Relaxed surfaces of GeTa2Re (P4/nmm)

Miller indices refer to the conventional cell with roughly a = 3.2 Å, c = 12.7 Å. A slab's termination, or an adsorbate's site, needn't be the most stable one. Unless it was free, the lattice is the bulk crystal's, which may come from another functional.

A (001) slab (2 Ge, 2 Re and 4 Ta atoms), relaxed in r2SCAN:
8
Lattice="3.2508 0 0 0 3.2508 0 0 0 25.6603" pbc="T T F"
Ge 2.438 2.438 7.53
Ta 0.813 0.813 8.894
Re 2.438 2.438 10.422
Ta 0.813 0.813 11.993
Ta 2.438 2.438 13.667
Re 0.813 0.813 15.238
Ta 2.438 2.438 16.766
Ge 0.813 0.813 18.131
